Relaxed structures: Pm-3m FeRh(100) on Fm-3m CaO(100)

5 cells of FeRh(100) on 4 of CaO(100), with [02-1] along [011]; the film is strained by +1.6% and +1.6% in the plane and −1.7% along its normal. The learned potential PET-MAD placed the film on the substrate, for up to three pairs of terminations. DFT then relaxed up to 6 Å on each side of the interface, with the rest of the substrate held and the rest of the film rigid, and the same atoms of each slab alone.

The interface (32 Ca, 20 Fe, 32 O and 20 Rh atoms), relaxed in r2SCAN+rVV10:
104
Lattice="6.7783 0 0 0 6.7783 0 0 0 43.2" pbc="T T F"
Ca 1.696 1.692 6.808
Ca 5.085 1.692 6.808
O -0.001 3.386 6.839
O 3.389 3.386 6.839
Ca 1.696 5.081 6.808
Ca 5.085 5.081 6.808
O -0.001 6.775 6.839
O 3.389 6.775 6.839
O 1.694 1.694 9.184
O 5.083 1.694 9.184
Ca 0.001 3.388 9.174
Ca 3.39 3.388 9.174
O 1.694 5.084 9.184
O 5.083 5.084 9.184
Ca 0.001 6.777 9.174
Ca 3.39 6.777 9.174
O 0 0 11.566
O 3.389 0 11.566
Ca 1.695 1.695 11.566
Ca 5.084 1.695 11.566
O 0 3.389 11.566
O 3.389 3.389 11.566
Ca 1.695 5.084 11.566
Ca 5.084 5.084 11.566
Ca 0 0 13.962
Ca 3.389 0 13.962
O 1.695 1.695 13.962
O 5.084 1.695 13.962
Ca 0 3.389 13.962
Ca 3.389 3.389 13.962
O 1.695 5.084 13.962
O 5.084 5.084 13.962
O 0 0 16.359
O 3.389 0 16.359
Ca 1.695 1.695 16.359
Ca 5.084 1.695 16.359
O 0 3.389 16.359
O 3.389 3.389 16.359
Ca 1.695 5.084 16.359
Ca 5.084 5.084 16.359
Ca 0 0 18.755
Ca 3.389 0 18.755
O 1.695 1.695 18.755
O 5.084 1.695 18.755
Ca 0 3.389 18.755
Ca 3.389 3.389 18.755
O 1.695 5.084 18.755
O 5.084 5.084 18.755
O 3.408 0.009 21.147
O 6.77 0.019 21.147
Ca 1.694 1.695 21.147
Ca 5.084 1.695 21.144
O 3.398 3.371 21.147
O 6.76 3.381 21.147
Ca 1.695 5.084 21.124
Ca 5.084 5.085 21.147
O 1.698 5.085 23.369
Ca 0.069 0.044 23.529
O 1.691 1.697 23.512
Ca 3.319 3.344 23.528
Ca 6.733 3.458 23.528
O 5.089 5.088 23.512
Ca 3.434 6.71 23.53
O 5.081 1.695 23.611
Rh 5.067 1.685 25.868
Rh 2.27 0.395 26.086
Rh 1.083 2.962 26.084
Rh 3.772 4.477 26.09
Rh 6.34 5.666 26.08
Fe 0.23 0.981 27.32
Fe 3.12 2.379 27.321
Fe 5.763 3.628 27.319
Fe 1.667 5.071 27.316
Fe 4.364 6.516 27.32
Rh 2.341 0.333 28.877
Rh 5.063 1.679 28.875
Rh 1.005 3.03 28.875
Rh 3.713 4.405 28.877
Rh 6.41 5.739 28.876
Fe 0.321 0.998 30.308
Fe 3.026 2.366 30.307
Fe 5.745 3.717 30.306
Fe 1.672 5.071 30.299
Fe 4.378 6.423 30.308
Rh 2.351 0.326 31.797
Rh 5.062 1.682 31.797
Rh 0.995 3.037 31.797
Rh 3.706 4.393 31.797
Rh 6.418 5.749 31.797
Fe 0.317 1.004 33.264
Fe 3.029 2.359 33.264
Fe 5.74 3.715 33.264
Fe 1.673 5.071 33.264
Fe 4.384 6.426 33.264
Rh 2.351 0.326 34.73
Rh 5.062 1.682 34.73
Rh 0.995 3.037 34.73
Rh 3.706 4.393 34.73
Rh 6.418 5.749 34.73
Fe 0.317 1.004 36.196
Fe 3.029 2.359 36.196
Fe 5.74 3.715 36.196
Fe 1.673 5.071 36.196
Fe 4.384 6.426 36.196

The strained slab of Pm-3m FeRh(100) alone (20 Fe and 20 Rh atoms), relaxed in r2SCAN+rVV10:
40
Lattice="6.7783 0 0 0 6.7783 0 0 0 24" pbc="T T F"
Rh 2.355 0.334 6.974
Rh 5.066 1.69 6.974
Rh 0.999 3.045 6.974
Rh 3.711 4.401 6.974
Rh 6.422 5.757 6.974
Fe 0.321 1.012 8.238
Fe 3.033 2.368 8.239
Fe 5.744 3.723 8.239
Fe 1.677 5.079 8.239
Fe 4.388 6.435 8.239
Rh 2.355 0.334 9.81
Rh 5.066 1.69 9.81
Rh 0.999 3.045 9.811
Rh 3.71 4.401 9.811
Rh 6.422 5.756 9.811
Fe 0.321 1.012 11.238
Fe 3.033 2.368 11.238
Fe 5.744 3.723 11.238
Fe 1.677 5.079 11.238
Fe 4.388 6.434 11.238
Rh 2.355 0.334 12.733
Rh 5.066 1.69 12.733
Rh 0.999 3.045 12.733
Rh 3.711 4.401 12.733
Rh 6.422 5.757 12.733
Fe 0.321 1.012 14.2
Fe 3.033 2.367 14.2
Fe 5.744 3.723 14.2
Fe 1.677 5.079 14.2
Fe 4.388 6.434 14.2
Rh 2.355 0.334 15.666
Rh 5.066 1.69 15.666
Rh 0.999 3.045 15.666
Rh 3.711 4.401 15.666
Rh 6.422 5.757 15.666
Fe 0.321 1.012 17.132
Fe 3.033 2.367 17.132
Fe 5.744 3.723 17.132
Fe 1.677 5.079 17.132
Fe 4.388 6.434 17.132

The interface (32 Ca, 20 Fe, 32 O and 20 Rh atoms), relaxed in r2SCAN+rVV10:
104
Lattice="6.7783 0 0 0 6.7783 0 0 0 43.2" pbc="T T F"
Ca 1.696 1.692 6.763
Ca 5.085 1.692 6.763
O -0.001 3.386 6.794
O 3.389 3.386 6.794
Ca 1.696 5.081 6.763
Ca 5.085 5.081 6.763
O -0.001 6.775 6.794
O 3.389 6.775 6.794
O 1.694 1.694 9.139
O 5.083 1.694 9.139
Ca 0.001 3.388 9.129
Ca 3.39 3.388 9.129
O 1.694 5.084 9.139
O 5.083 5.084 9.139
Ca 0.001 6.777 9.129
Ca 3.39 6.777 9.129
O 0 0 11.52
O 3.389 0 11.52
Ca 1.695 1.695 11.52
Ca 5.084 1.695 11.52
O 0 3.389 11.52
O 3.389 3.389 11.52
Ca 1.695 5.084 11.52
Ca 5.084 5.084 11.52
Ca 0 0 13.917
Ca 3.389 0 13.917
O 1.695 1.695 13.917
O 5.084 1.695 13.917
Ca 0 3.389 13.917
Ca 3.389 3.389 13.917
O 1.695 5.084 13.917
O 5.084 5.084 13.917
O 0 0 16.314
O 3.389 0 16.314
Ca 1.695 1.695 16.314
Ca 5.084 1.695 16.314
O 0 3.389 16.314
O 3.389 3.389 16.314
Ca 1.695 5.084 16.314
Ca 5.084 5.084 16.314
Ca 0 0 18.71
Ca 3.389 0 18.71
O 1.695 1.695 18.71
O 5.084 1.695 18.71
Ca 0 3.389 18.71
Ca 3.389 3.389 18.71
O 1.695 5.084 18.71
O 5.084 5.084 18.71
Ca 1.698 1.685 21.053
Ca 5.085 1.694 21.101
O 3.403 3.398 21.094
O 6.769 3.408 21.091
Ca 1.696 5.079 21.109
Ca 5.074 5.094 21.108
O 3.395 6.765 21.112
O 6.766 6.761 21.115
O 1.724 1.667 23.269
Ca 0.047 3.357 23.439
Ca 3.322 0.035 23.522
Ca 0.004 0.058 23.525
O 5.139 1.772 23.486
Ca 3.382 3.309 23.478
O 1.684 4.989 23.529
O 5.017 5.152 23.531
Fe 4.754 5.115 25.515
Fe 1.64 4.614 25.604
Fe 5.451 2.333 25.715
Fe 2.897 1.433 26.158
Fe 0.614 0.01 26.297
Rh 0.868 2.317 27.136
Rh 3.732 3.476 27.137
Rh 5.119 0.489 27.225
Rh 6.369 4.692 27.228
Rh 2.728 5.997 27.246
Fe 3.019 1.391 28.576
Fe 5.69 2.655 28.642
Fe 1.709 4.125 28.646
Fe 0.456 6.774 28.638
Fe 4.51 5.369 28.789
Rh 1.03 2.046 30.131
Rh 5.108 0.671 30.156
Rh 3.727 3.369 30.151
Rh 6.491 4.717 30.172
Rh 2.423 6.106 30.164
Fe 3.075 1.35 31.613
Fe 5.787 2.705 31.613
Fe 1.72 4.061 31.613
Fe 4.431 5.417 31.613
Fe 0.364 6.773 31.613
Rh 5.109 0.672 33.079
Rh 1.042 2.028 33.079
Rh 3.753 3.383 33.079
Rh 6.465 4.739 33.079
Rh 2.397 6.095 33.079
Fe 3.075 1.35 34.545
Fe 5.787 2.705 34.545
Fe 1.72 4.061 34.545
Fe 4.431 5.417 34.545
Fe 0.364 6.773 34.545
Rh 5.109 0.672 36.012
Rh 1.042 2.028 36.012
Rh 3.753 3.383 36.012
Rh 6.465 4.739 36.012
Rh 2.397 6.095 36.012

The strained slab of Pm-3m FeRh(100) alone (20 Fe and 20 Rh atoms), relaxed in r2SCAN+rVV10:
40
Lattice="6.7783 0 0 0 6.7783 0 0 0 24" pbc="T T F"
Fe 3.357 0.96 7.044
Fe 6.079 2.304 7.039
Fe 2 3.674 7.04
Fe 4.723 5.017 7.043
Fe 0.65 6.378 7.022
Rh 5.401 0.287 8.32
Rh 1.326 1.62 8.318
Rh 4.039 2.99 8.327
Rh 6.752 4.358 8.318
Rh 2.678 5.692 8.321
Fe 3.363 0.954 9.804
Fe 6.074 2.315 9.809
Fe 2.005 3.663 9.808
Fe 4.716 5.024 9.804
Fe 0.65 6.378 9.822
Rh 5.393 0.279 11.263
Rh 1.33 1.633 11.263
Rh 4.04 2.989 11.263
Rh 6.75 4.345 11.263
Rh 2.687 5.698 11.263
Fe 3.362 0.955 12.733
Fe 6.073 2.311 12.733
Fe 2.006 3.667 12.733
Fe 4.718 5.022 12.733
Fe 0.65 6.378 12.733
Rh 5.395 0.277 14.2
Rh 1.328 1.633 14.2
Rh 4.04 2.989 14.2
Rh 6.751 4.344 14.2
Rh 2.684 5.7 14.2
Fe 3.362 0.955 15.666
Fe 6.073 2.311 15.666
Fe 2.006 3.667 15.666
Fe 4.718 5.022 15.666
Fe 0.65 6.378 15.666
Rh 5.395 0.277 17.132
Rh 1.328 1.633 17.132
Rh 4.04 2.989 17.132
Rh 6.751 4.344 17.132
Rh 2.684 5.7 17.132
